Relaxed structures from a DFT study of tBuCOOH adsorbed on β-Si3N4(0001) with 6.0 F and 6.0 NH per nm²

They can include metastable forms and reference structures, such as a clean host or a free molecule. Learned potentials proposed many of the starting structures, and made any amorphous part.

A slab (C5F9H37N60O2Si45), relaxed in r2SCAN+rVV10 with the first 60 atoms held:
158
Lattice="13.1581 0 0 -6.5791 11.3953 0 0 0 29" pbc="T T F"
H 10.907 0.976 5
H 6.859 1.361 5
H 1.971 1.461 5
H 4.328 4.775 5
H 0.28 5.159 5
H 8.55 5.26 5
H -2.251 8.573 5
H 6.859 8.957 5
H 1.971 9.058 5
H 4.546 1.866 5.36
H -0.657 2.727 5.36
H 9.268 3.005 5.359
H -2.033 5.664 5.36
H 5.922 6.525 5.36
H 2.689 6.803 5.359
H 4.546 9.463 5.36
H -0.657 10.323 5.36
H -3.89 10.602 5.359
N 8.772 0 6.197
Si 10.487 0.212 6.197
Si 7.731 1.379 6.197
Si 1.52 2.207 6.197
N -0.203 2.392 6.197
N 4.609 2.426 6.197
N 8.752 2.779 6.197
N 2.193 3.798 6.197
Si 3.908 4.011 6.197
Si 1.152 5.177 6.197
Si 8.099 6.006 6.197
N -1.97 6.225 6.197
N 6.376 6.191 6.197
N 2.173 6.577 6.197
N -4.386 7.597 6.197
Si -2.672 7.809 6.197
Si 7.731 8.975 6.197
Si 1.52 9.804 6.197
N -0.203 9.989 6.197
N 4.609 10.023 6.197
N -4.406 10.375 6.197
N 4.386 0 7.649
N 10.985 1.02 7.649
N 1.97 1.372 7.649
N 6.782 1.406 7.649
Si 5.059 1.591 7.649
Si -1.152 2.42 7.649
Si 9.251 3.586 7.649
N -2.193 3.799 7.649
N 4.406 4.818 7.649
N 0.203 5.205 7.649
N 8.549 5.171 7.649
Si -1.52 5.389 7.649
Si 5.427 6.218 7.649
Si 2.672 7.384 7.649
N 4.386 7.597 7.649
N -2.173 8.617 7.649
N 1.97 8.969 7.649
N 6.782 9.003 7.649
Si 5.059 9.188 7.649
Si -1.152 10.017 7.649
Si -3.908 11.183 7.649
Si 10.486 0.2 9.092
Si 7.737 1.386 9.094
Si 1.51 2.21 9.094
N -0.218 2.387 9.101
N 4.624 2.416 9.102
N 8.754 2.795 9.102
N 2.195 3.797 9.106
Si 3.913 3.998 9.095
Si 1.163 5.183 9.092
Si 8.087 6.012 9.092
N -1.956 6.216 9.102
N 6.358 6.187 9.107
N 2.178 6.593 9.106
N -4.386 7.599 9.107
Si -2.668 7.8 9.092
Si 7.739 8.986 9.094
Si 1.506 9.806 9.094
N -0.219 9.981 9.102
N 4.62 10.01 9.106
N -4.404 10.392 9.102
N 2.191 11.394 9.105
N 10.949 1.025 10.535
N 1.982 1.394 10.542
N 6.795 1.384 10.543
N 4.378 4.813 10.546
N 0.218 5.171 10.536
N 8.571 5.201 10.537
N -2.197 8.618 10.543
N 1.975 8.992 10.546
N 6.799 8.98 10.545
N 4.386 0.001 10.642
Si 5.075 1.589 10.571
Si -1.169 2.406 10.561
Si 9.245 3.608 10.562
Si -1.497 5.381 10.561
Si 5.413 6.2 10.574
Si 2.661 7.402 10.575
Si 5.08 9.185 10.574
Si -1.163 10.009 10.568
Si -3.91 11.201 10.567
N -2.194 3.8 10.653
N 4.385 7.596 10.675
N -0.158 2.371 11.936
N 8.707 2.751 11.939
N 6.437 6.157 11.948
N -1.971 6.279 11.939
N 2.111 6.538 11.948
N 4.61 10.095 11.947
N -4.435 10.337 11.95
Si 10.463 0.228 11.98
Si 7.738 1.366 11.984
Si 1.525 2.215 11.984
N 4.593 2.469 11.955
Si 3.888 4.004 11.989
Si 1.151 5.144 11.983
Si 8.123 6.018 11.982
Si -2.69 7.805 11.973
Si 7.742 8.961 11.986
Si 1.527 9.825 11.987
N -0.158 9.986 11.955
N 8.771 0.004 12.134
N 2.191 3.79 12.143
N -4.381 7.598 12.141
H 4.517 1.873 12.781
H -0.629 2.591 12.805
H 9.144 3.04 12.805
H -1.946 5.752 12.802
H 5.971 6.401 12.813
H 2.566 6.81 12.81
H 4.625 9.569 12.812
H -0.622 10.4 12.761
H -3.905 10.594 12.779
F 10.926 1.068 13.256
F 1.947 1.398 13.282
F 6.825 1.378 13.286
F 4.345 4.862 13.256
F 0.19 5.128 13.257
F 8.62 5.2 13.258
F -2.206 8.587 13.289
F 6.784 8.937 13.262
F 2.03 9.002 13.259
O 4.388 0.131 13.908
H 5.264 2.536 14.883
H 3.49 2.56 14.874
H -2.259 9.485 14.893
C -2.23 11.347 15.112
C 4.372 2.411 15.498
O -2.273 10.116 15.634
C 4.344 1.041 16.166
H 4.377 3.188 16.265
H 2.177 0.983 16.388
H 6.501 0.939 16.457
C 3.069 0.89 17.011
C 5.588 0.857 17.049
H -3.538 11.324 17.521
H -0.999 11.285 17.55
H 5.603 1.642 17.808
H 3.044 1.684 17.76

A slab (C5F9H37N60O2Si45), relaxed in r2SCAN+rVV10 with the first 60 atoms held:
158
Lattice="13.1581 0 0 -6.5791 11.3953 0 0 0 29" pbc="T T F"
H 10.907 0.976 5
H 6.859 1.361 5
H 1.971 1.461 5
H 4.328 4.775 5
H 0.28 5.159 5
H 8.55 5.26 5
H -2.251 8.573 5
H 6.859 8.957 5
H 1.971 9.058 5
H 4.546 1.866 5.36
H -0.657 2.727 5.36
H 9.268 3.005 5.359
H -2.033 5.664 5.36
H 5.922 6.525 5.36
H 2.689 6.803 5.359
H 4.546 9.463 5.36
H -0.657 10.323 5.36
H -3.89 10.602 5.359
N 8.772 0 6.197
Si 10.487 0.212 6.197
Si 7.731 1.379 6.197
Si 1.52 2.207 6.197
N -0.203 2.392 6.197
N 4.609 2.426 6.197
N 8.752 2.779 6.197
N 2.193 3.798 6.197
Si 3.908 4.011 6.197
Si 1.152 5.177 6.197
Si 8.099 6.006 6.197
N -1.97 6.225 6.197
N 6.376 6.191 6.197
N 2.173 6.577 6.197
N -4.386 7.597 6.197
Si -2.672 7.809 6.197
Si 7.731 8.975 6.197
Si 1.52 9.804 6.197
N -0.203 9.989 6.197
N 4.609 10.023 6.197
N -4.406 10.375 6.197
N 4.386 0 7.649
N 10.985 1.02 7.649
N 1.97 1.372 7.649
N 6.782 1.406 7.649
Si 5.059 1.591 7.649
Si -1.152 2.42 7.649
Si 9.251 3.586 7.649
N -2.193 3.799 7.649
N 4.406 4.818 7.649
N 0.203 5.205 7.649
N 8.549 5.171 7.649
Si -1.52 5.389 7.649
Si 5.427 6.218 7.649
Si 2.672 7.384 7.649
N 4.386 7.597 7.649
N -2.173 8.617 7.649
N 1.97 8.969 7.649
N 6.782 9.003 7.649
Si 5.059 9.188 7.649
Si -1.152 10.017 7.649
Si -3.908 11.183 7.649
N 8.77 0 9.107
Si 10.487 0.199 9.092
Si 7.737 1.386 9.092
Si 1.51 2.209 9.094
N -0.218 2.386 9.102
N 4.624 2.417 9.101
N 8.753 2.795 9.102
N 2.195 3.797 9.106
Si 3.913 3.999 9.095
Si 1.162 5.184 9.092
Si 8.088 6.013 9.092
N -1.958 6.215 9.101
N 6.359 6.187 9.106
N 2.179 6.593 9.106
N -4.386 7.6 9.106
Si -2.668 7.8 9.095
Si 7.739 8.986 9.095
Si 1.506 9.806 9.094
N -0.219 9.983 9.103
N 4.621 10.01 9.107
N -4.405 10.393 9.102
N 10.948 1.024 10.536
N 1.982 1.394 10.543
N 6.793 1.386 10.543
N 4.383 4.812 10.546
N 0.217 5.171 10.535
N 8.571 5.201 10.536
N -2.199 8.617 10.543
N 1.981 8.995 10.545
N 6.801 8.982 10.546
N 4.385 0 10.643
Si 5.071 1.585 10.567
Si -1.169 2.405 10.562
Si 9.246 3.61 10.561
Si -1.5 5.382 10.562
Si 5.417 6.201 10.575
Si 2.663 7.404 10.574
Si 5.082 9.185 10.574
Si -1.166 10.006 10.569
Si -3.914 11.198 10.571
N -2.194 3.798 10.654
N 4.387 7.596 10.675
N -0.158 2.367 11.939
N 8.706 2.751 11.938
N 6.44 6.156 11.948
N -1.974 6.276 11.937
N 2.11 6.543 11.947
N 4.608 10.094 11.948
Si 10.464 0.227 11.982
Si 7.743 1.365 11.973
Si 1.526 2.221 11.981
N 4.587 2.467 11.954
Si 3.886 4.008 11.986
Si 1.15 5.15 11.98
Si 8.128 6.022 11.982
Si -2.682 7.811 11.986
Si 7.747 8.962 11.989
Si 1.526 9.822 11.987
N -0.156 9.983 11.952
N -4.433 10.339 11.955
N 8.769 0.004 12.14
N 2.19 3.796 12.134
N -4.378 7.599 12.142
H 4.447 1.853 12.753
H -0.626 2.603 12.804
H 9.15 3.036 12.802
H -1.93 5.758 12.805
H 5.977 6.411 12.811
H 2.556 6.821 12.812
H 4.631 9.569 12.813
H -0.642 10.307 12.785
H -3.867 10.557 12.777
F 10.924 1.067 13.258
F 1.975 1.427 13.284
F 6.825 1.393 13.289
F 4.347 4.853 13.259
F 0.191 5.13 13.256
F 8.621 5.197 13.257
F -2.192 8.59 13.282
F 6.775 8.93 13.256
F 2.029 9.004 13.261
O -2.313 11.336 13.918
H -4.904 10.878 14.782
H 5.934 1.144 14.876
H -3.92 9.424 15.033
C 4.334 0.193 15.108
C -4.339 10.306 15.519
O 5.343 0.912 15.614
H 2.216 1.63 16.025
C -3.247 11.157 16.16
H -5.034 9.971 16.291
C 2.721 1.027 16.783
H -2.044 9.457 16.807
C -2.507 10.348 17.236
H 3.482 1.638 17.267
H 1.982 0.733 17.531
H -1.734 10.944 17.719
H -3.224 10.026 17.994

A slab (C5F9H37N60O2Si45), relaxed in r2SCAN+rVV10 with the first 60 atoms held:
158
Lattice="13.1581 0 0 -6.5791 11.3953 0 0 0 29" pbc="T T F"
H 10.907 0.976 5
H 6.859 1.361 5
H 1.971 1.461 5
H 4.328 4.775 5
H 0.28 5.159 5
H 8.55 5.26 5
H -2.251 8.573 5
H 6.859 8.957 5
H 1.971 9.058 5
H 4.546 1.866 5.36
H -0.657 2.727 5.36
H 9.268 3.005 5.359
H -2.033 5.664 5.36
H 5.922 6.525 5.36
H 2.689 6.803 5.359
H 4.546 9.463 5.36
H -0.657 10.323 5.36
H -3.89 10.602 5.359
N 8.772 0 6.197
Si 10.487 0.212 6.197
Si 7.731 1.379 6.197
Si 1.52 2.207 6.197
N -0.203 2.392 6.197
N 4.609 2.426 6.197
N 8.752 2.779 6.197
N 2.193 3.798 6.197
Si 3.908 4.011 6.197
Si 1.152 5.177 6.197
Si 8.099 6.006 6.197
N -1.97 6.225 6.197
N 6.376 6.191 6.197
N 2.173 6.577 6.197
N -4.386 7.597 6.197
Si -2.672 7.809 6.197
Si 7.731 8.975 6.197
Si 1.52 9.804 6.197
N -0.203 9.989 6.197
N 4.609 10.023 6.197
N -4.406 10.375 6.197
N 4.386 0 7.649
N 10.985 1.02 7.649
N 1.97 1.372 7.649
N 6.782 1.406 7.649
Si 5.059 1.591 7.649
Si -1.152 2.42 7.649
Si 9.251 3.586 7.649
N -2.193 3.799 7.649
N 4.406 4.818 7.649
N 0.203 5.205 7.649
N 8.549 5.171 7.649
Si -1.52 5.389 7.649
Si 5.427 6.218 7.649
Si 2.672 7.384 7.649
N 4.386 7.597 7.649
N -2.173 8.617 7.649
N 1.97 8.969 7.649
N 6.782 9.003 7.649
Si 5.059 9.188 7.649
Si -1.152 10.017 7.649
Si -3.908 11.183 7.649
N 8.77 0 9.107
Si 10.487 0.199 9.092
Si 7.737 1.386 9.092
Si 1.51 2.209 9.094
N -0.218 2.385 9.102
N 4.624 2.417 9.101
N 8.753 2.795 9.102
N 2.195 3.797 9.106
Si 3.913 3.999 9.095
Si 1.163 5.183 9.091
Si 8.088 6.013 9.092
N -1.958 6.215 9.101
N 6.359 6.186 9.106
N 2.179 6.593 9.106
N -4.386 7.599 9.106
Si -2.668 7.8 9.094
Si 7.739 8.986 9.095
Si 1.506 9.806 9.094
N -0.219 9.983 9.102
N 4.621 10.01 9.107
N -4.405 10.393 9.102
N 10.948 1.024 10.536
N 1.982 1.394 10.543
N 6.793 1.386 10.543
N 4.383 4.811 10.546
N 0.217 5.171 10.535
N 8.571 5.2 10.536
N -2.198 8.617 10.542
N 1.981 8.995 10.545
N 6.801 8.982 10.546
N 4.384 0 10.642
Si 5.071 1.585 10.568
Si -1.169 2.405 10.562
Si 9.246 3.61 10.561
Si -1.5 5.381 10.561
Si 5.417 6.2 10.575
Si 2.664 7.404 10.574
Si 5.082 9.185 10.574
Si -1.166 10.005 10.568
Si -3.914 11.197 10.571
N 10.964 3.797 10.653
N 4.387 7.596 10.675
N -0.158 2.367 11.939
N 8.706 2.751 11.939
N 6.441 6.155 11.948
N -1.974 6.275 11.936
N 2.11 6.542 11.947
N 4.608 10.094 11.948
Si 10.464 0.227 11.982
Si 7.743 1.365 11.973
Si 1.526 2.22 11.982
N 4.587 2.467 11.954
Si 3.885 4.007 11.987
Si 1.15 5.149 11.98
Si 8.128 6.022 11.983
Si -2.681 7.81 11.985
Si 7.747 8.962 11.988
Si 1.526 9.821 11.987
N -0.156 9.983 11.951
N -4.434 10.339 11.955
N 8.769 0.004 12.14
N 2.19 3.796 12.134
N -4.378 7.599 12.142
H 4.451 1.853 12.755
H -0.626 2.603 12.805
H 9.15 3.035 12.802
H -1.929 5.758 12.805
H 5.977 6.412 12.811
H 2.557 6.82 12.812
H 4.632 9.569 12.813
H -0.642 10.309 12.783
H -3.87 10.561 12.777
F 10.924 1.067 13.258
F 1.973 1.426 13.286
F 6.825 1.393 13.289
F 4.347 4.853 13.259
F 0.191 5.13 13.256
F 8.622 5.196 13.257
F -2.188 8.587 13.281
F 6.774 8.928 13.255
F 2.028 9.003 13.262
O -2.312 11.336 13.905
H -4.882 10.851 14.805
H 5.959 1.088 14.886
H -3.912 9.374 14.947
C 4.364 0.126 15.104
C -4.308 10.231 15.493
O 5.385 0.817 15.624
H 2.284 1.51 16.184
C -3.189 11.028 16.155
H -4.99 9.859 16.26
H -1.977 9.281 16.639
C 2.809 0.855 16.883
C -2.421 10.14 17.146
H 3.589 1.428 17.382
H 2.092 0.514 17.633
H -1.63 10.697 17.647
H -3.116 9.766 17.901

A slab (C5F9H37N60O2Si45), relaxed in r2SCAN+rVV10 with the first 60 atoms held:
158
Lattice="13.1581 0 0 -6.5791 11.3953 0 0 0 29" pbc="T T F"
H 10.907 0.976 5
H 6.859 1.361 5
H 1.971 1.461 5
H 4.328 4.775 5
H 0.28 5.159 5
H 8.55 5.26 5
H -2.251 8.573 5
H 6.859 8.957 5
H 1.971 9.058 5
H 4.546 1.866 5.36
H -0.657 2.727 5.36
H 9.268 3.005 5.359
H -2.033 5.664 5.36
H 5.922 6.525 5.36
H 2.689 6.803 5.359
H 4.546 9.463 5.36
H -0.657 10.323 5.36
H -3.89 10.602 5.359
N 8.772 0 6.197
Si 10.487 0.212 6.197
Si 7.731 1.379 6.197
Si 1.52 2.207 6.197
N -0.203 2.392 6.197
N 4.609 2.426 6.197
N 8.752 2.779 6.197
N 2.193 3.798 6.197
Si 3.908 4.011 6.197
Si 1.152 5.177 6.197
Si 8.099 6.006 6.197
N -1.97 6.225 6.197
N 6.376 6.191 6.197
N 2.173 6.577 6.197
N -4.386 7.597 6.197
Si -2.672 7.809 6.197
Si 7.731 8.975 6.197
Si 1.52 9.804 6.197
N -0.203 9.989 6.197
N 4.609 10.023 6.197
N -4.406 10.375 6.197
N 4.386 0 7.649
N 10.985 1.02 7.649
N 1.97 1.372 7.649
N 6.782 1.406 7.649
Si 5.059 1.591 7.649
Si -1.152 2.42 7.649
Si 9.251 3.586 7.649
N -2.193 3.799 7.649
N 4.406 4.818 7.649
N 0.203 5.205 7.649
N 8.549 5.171 7.649
Si -1.52 5.389 7.649
Si 5.427 6.218 7.649
Si 2.672 7.384 7.649
N 4.386 7.597 7.649
N -2.173 8.617 7.649
N 1.97 8.969 7.649
N 6.782 9.003 7.649
Si 5.059 9.188 7.649
Si -1.152 10.017 7.649
Si -3.908 11.183 7.649
Si 10.486 0.2 9.092
Si 7.737 1.386 9.094
Si 1.51 2.209 9.094
N -0.218 2.387 9.101
N 4.624 2.416 9.102
N 8.754 2.795 9.102
N 2.195 3.797 9.106
Si 3.912 3.998 9.095
Si 1.163 5.183 9.092
Si 8.087 6.012 9.092
N -1.956 6.216 9.102
N 6.358 6.187 9.107
N 2.178 6.593 9.106
N -4.386 7.599 9.107
Si -2.668 7.8 9.092
Si 7.739 8.986 9.094
Si 1.506 9.806 9.094
N -0.22 9.981 9.102
N 4.62 10.01 9.106
N -4.404 10.392 9.102
N 2.191 11.394 9.106
N 10.948 1.025 10.535
N 1.982 1.394 10.542
N 6.795 1.384 10.543
N 4.378 4.814 10.545
N 0.218 5.171 10.536
N 8.571 5.201 10.536
N -2.197 8.618 10.543
N 1.975 8.992 10.546
N 6.799 8.98 10.545
N 4.386 0.001 10.642
Si 5.075 1.589 10.571
Si -1.17 2.406 10.561
Si 9.245 3.608 10.562
Si -1.497 5.381 10.561
Si 5.413 6.2 10.574
Si 2.661 7.402 10.575
Si 5.08 9.185 10.574
Si -1.163 10.01 10.568
Si -3.91 11.2 10.567
N -2.194 3.8 10.653
N 4.384 7.597 10.675
N -0.158 2.372 11.936
N 8.707 2.751 11.939
N 6.437 6.156 11.948
N -1.971 6.279 11.939
N 2.11 6.538 11.948
N 4.61 10.095 11.947
N -4.436 10.337 11.95
Si 10.462 0.229 11.98
Si 7.737 1.367 11.984
Si 1.524 2.215 11.984
N 4.594 2.47 11.954
Si 3.889 4.004 11.988
Si 1.151 5.143 11.983
Si 8.123 6.018 11.982
Si -2.69 7.806 11.973
Si 7.741 8.96 11.986
Si 1.527 9.825 11.987
N -0.158 9.987 11.955
N 8.771 0.004 12.134
N 2.191 3.789 12.143
N -4.381 7.598 12.141
H 4.515 1.873 12.78
H -0.629 2.59 12.805
H 9.144 3.04 12.805
H -1.945 5.752 12.803
H 5.97 6.397 12.813
H 2.563 6.812 12.811
H 4.625 9.569 12.811
H -0.621 10.402 12.76
H -3.908 10.596 12.78
F 10.926 1.069 13.256
F 1.947 1.398 13.282
F 6.825 1.379 13.286
F 4.346 4.863 13.255
F 0.19 5.128 13.257
F 8.619 5.2 13.259
F -2.206 8.587 13.29
F 6.783 8.936 13.262
F 2.03 9.002 13.259
O 4.39 0.135 13.905
H 5.247 2.543 14.884
H 3.473 2.567 14.853
H -2.258 9.492 14.894
C -2.242 11.355 15.109
C 4.348 2.42 15.488
O -2.281 10.124 15.633
C 4.311 1.051 16.16
H 2.141 0.987 16.345
H 4.343 3.198 16.253
H 6.464 0.956 16.489
C 3.023 0.899 16.982
C 5.54 0.874 17.066
H -3.59 11.333 17.494
H -1.052 11.304 17.57
H 2.982 1.693 17.73
H 5.54 1.662 17.821

A slab (C5F9H37N60O2Si45), relaxed in r2SCAN+rVV10 with the first 60 atoms held:
158
Lattice="13.1581 0 0 -6.5791 11.3953 0 0 0 29" pbc="T T F"
H 10.907 0.976 5
H 6.859 1.361 5
H 1.971 1.461 5
H 4.328 4.775 5
H 0.28 5.159 5
H 8.55 5.26 5
H -2.251 8.573 5
H 6.859 8.957 5
H 1.971 9.058 5
H 4.546 1.866 5.36
H -0.657 2.727 5.36
H 9.268 3.005 5.359
H -2.033 5.664 5.36
H 5.922 6.525 5.36
H 2.689 6.803 5.359
H 4.546 9.463 5.36
H -0.657 10.323 5.36
H -3.89 10.602 5.359
N 8.772 0 6.197
Si 10.487 0.212 6.197
Si 7.731 1.379 6.197
Si 1.52 2.207 6.197
N -0.203 2.392 6.197
N 4.609 2.426 6.197
N 8.752 2.779 6.197
N 2.193 3.798 6.197
Si 3.908 4.011 6.197
Si 1.152 5.177 6.197
Si 8.099 6.006 6.197
N -1.97 6.225 6.197
N 6.376 6.191 6.197
N 2.173 6.577 6.197
N -4.386 7.597 6.197
Si -2.672 7.809 6.197
Si 7.731 8.975 6.197
Si 1.52 9.804 6.197
N -0.203 9.989 6.197
N 4.609 10.023 6.197
N -4.406 10.375 6.197
N 4.386 0 7.649
N 10.985 1.02 7.649
N 1.97 1.372 7.649
N 6.782 1.406 7.649
Si 5.059 1.591 7.649
Si -1.152 2.42 7.649
Si 9.251 3.586 7.649
N -2.193 3.799 7.649
N 4.406 4.818 7.649
N 0.203 5.205 7.649
N 8.549 5.171 7.649
Si -1.52 5.389 7.649
Si 5.427 6.218 7.649
Si 2.672 7.384 7.649
N 4.386 7.597 7.649
N -2.173 8.617 7.649
N 1.97 8.969 7.649
N 6.782 9.003 7.649
Si 5.059 9.188 7.649
Si -1.152 10.017 7.649
Si -3.908 11.183 7.649
N 8.772 -0.001 9.104
Si 10.488 0.201 9.092
Si 7.738 1.384 9.091
Si 1.51 2.209 9.092
N -0.218 2.384 9.103
N 4.62 2.414 9.109
N 8.755 2.793 9.102
N 2.192 3.796 9.104
Si 3.91 4 9.094
Si 1.161 5.183 9.092
Si 8.089 6.011 9.092
N -1.958 6.214 9.103
N 6.361 6.187 9.104
N 2.176 6.593 9.104
N -4.386 7.598 9.105
Si -2.669 7.799 9.092
Si 7.74 8.985 9.093
Si 1.509 9.807 9.093
N -0.218 9.983 9.104
N 4.622 10.013 9.105
N -4.402 10.393 9.103
N 10.95 1.026 10.536
N 1.991 1.392 10.54
N 6.794 1.369 10.536
N 4.361 4.835 10.533
N 0.215 5.17 10.535
N 8.575 5.197 10.534
N -2.203 8.62 10.537
N 1.992 8.994 10.538
N 6.796 8.98 10.539
Si 5.077 1.592 10.582
Si -1.166 2.406 10.566
Si 9.245 3.603 10.566
Si -1.501 5.385 10.567
Si 5.415 6.205 10.57
Si 2.665 7.4 10.571
Si 5.078 9.187 10.572
Si -1.16 10.002 10.572
Si -3.909 11.194 10.571
N 4.388 -0.001 10.674
N -2.193 3.798 10.665
N 4.387 7.599 10.673
N -0.147 2.36 11.941
N 8.695 2.742 11.94
N 6.439 6.15 11.943
N -1.965 6.289 11.944
N 2.106 6.544 11.946
N -0.143 9.953 11.95
N 4.615 10.097 11.948
N -4.442 10.323 11.95
Si 10.467 0.229 11.982
Si 7.737 1.349 11.971
Si 1.538 2.226 11.973
N 4.62 2.51 11.951
Si 3.888 4.034 11.985
Si 1.148 5.149 11.981
Si 8.124 6.012 11.981
Si -2.69 7.816 11.979
Si 7.732 8.942 11.982
Si 1.543 9.812 11.983
N 2.193 3.797 12.131
N -4.383 7.59 12.135
N 2.196 11.392 12.136
H -0.611 2.602 12.807
H 9.126 3.033 12.809
H -1.938 5.765 12.81
H 5.968 6.361 12.814
H 2.56 6.815 12.809
H 4.641 9.572 12.813
H -0.614 10.207 12.812
H -3.844 10.449 12.759
H 4.785 2.096 12.864
F 6.784 1.337 13.248
F 4.338 4.9 13.241
F 10.925 1.072 13.256
F 1.984 1.399 13.271
F 0.189 5.123 13.254
F 8.623 5.189 13.253
F -2.231 8.653 13.255
F 6.769 8.92 13.252
F 2.047 8.994 13.257
H 3.349 0.629 14.132
O 4.019 0.089 14.591
H 0.537 10.812 14.805
O 4.691 2.163 15.071
H -0.846 9.771 15.219
C 4.804 0.974 15.252
C -0.131 10.497 15.607
H 7.367 1.703 15.873
C 5.747 0.31 16.237
H 0.478 10.001 16.365
C 6.774 1.334 16.711
H -2.426 10.487 17.099
H 6.289 2.19 17.179
H 7.445 0.869 17.435
C -1.701 11.235 17.418
H 4.343 0.677 17.87
H -1.057 10.792 18.18
